Relaxed structures: P63/mmc Ho(10-10) on I4/mcm BaTe2(101)

2 cells of Ho(10-10) on 1 of BaTe2(101), with [1-213] along [11-1]; the film is strained by +3.6% and +0.2% in the plane and −1.3% along its normal. The learned potential PET-MAD placed the film on the substrate, for up to three pairs of terminations. DFT then relaxed up to 6 Å on each side of the interface, with the rest of the substrate held and the rest of the film rigid, and the same atoms of each slab alone.

The interface (8 Ba, 16 Ho and 16 Te atoms), relaxed in r2SCAN+rVV10:
40
Lattice="6.7786 0 0 -2.9481 6.1039 0 0 0 46.08" pbc="T T F"
Te -2.625 5.856 6.546
Ba 4.339 2.072 7.275
Te 1.762 4.545 7.694
Te -0.224 3.308 9.54
Ba -2.631 5.922 10.012
Te 3.693 0.81 10.655
Te 3.68 3.11 12.246
Ba 0.291 4.071 12.88
Te 0.899 0.601 13.514
Te 2.631 5.691 15.051
Ba 3.239 2.221 15.685
Te -0.15 3.183 16.319
Te -0.15 5.514 17.856
Ba 6.187 0.371 18.49
Te 3.847 3.005 19.124
Te 1.748 1.991 20.662
Ba -0.592 4.625 21.296
Te 2.798 5.587 21.93
Te 5.437 2.063 23.478
Ba 2.046 2.024 24.278
Ba 3.247 5.369 25.199
Te -0.09 4.89 25.415
Te 0.452 0.923 27.747
Te 2.967 3.313 27.705
Ho 0.122 5.084 28.647
Ho 5.036 2.047 29.32
Ho 3.549 5.124 30.126
Ho 1.666 2.073 30.253
Ho 4.04 0.427 32.092
Ho -0.767 3.693 32.071
Ho 0.586 0.603 33.155
Ho 2.696 3.533 33.164
Ho 5.028 2.061 35.241
Ho 0.165 5.113 35.241
Ho 1.639 2.06 36.307
Ho 3.554 5.112 36.307
Ho 4.067 0.527 38.29
Ho -0.796 3.579 38.29
Ho 0.679 0.532 39.36
Ho 2.594 3.584 39.36

The slab of I4/mcm BaTe2(101) alone (8 Ba and 16 Te atoms), relaxed in r2SCAN+rVV10:
24
Lattice="6.7786 0 0 -2.9481 6.1039 0 0 0 34.56" pbc="T T F"
Te -2.625 5.856 6.744
Ba 4.339 2.072 7.473
Te 1.762 4.545 7.892
Te -0.224 3.308 9.738
Ba -2.631 5.922 10.21
Te 3.693 0.81 10.853
Te 3.68 3.11 12.444
Ba 0.291 4.071 13.078
Te 0.899 0.601 13.712
Te 2.631 5.691 15.249
Ba 3.239 2.221 15.883
Te -0.15 3.183 16.517
Te -0.15 5.514 18.054
Ba 6.187 0.371 18.688
Te 3.847 3.005 19.322
Te 1.748 1.991 20.86
Ba -0.592 4.625 21.494
Te 2.798 5.587 22.128
Te 5.718 1.761 23.758
Ba 2.326 2.767 24.325
Te -0.071 5.365 24.836
Te 4.745 4.15 26.751
Ba 5.145 0.528 27.11
Te 2.346 2.728 27.762

The strained slab of P63/mmc Ho(10-10) alone (16 Ho atoms), relaxed in r2SCAN+rVV10:
16
Lattice="6.7786 0 0 -2.9481 6.1039 0 0 0 24" pbc="T T F"
Ho 5.031 2.073 7.004
Ho 0.168 5.125 7.004
Ho 1.642 2.072 8.027
Ho 3.557 5.125 8.027
Ho 4.073 0.547 9.927
Ho -0.79 3.599 9.927
Ho 0.683 0.546 10.98
Ho 2.598 3.598 10.98
Ho 5.03 2.074 13.076
Ho 0.167 5.125 13.076
Ho 1.641 2.072 14.142
Ho 3.556 5.124 14.142
Ho 4.069 0.54 16.125
Ho -0.794 3.591 16.125
Ho 0.681 0.544 17.195
Ho 2.596 3.596 17.195
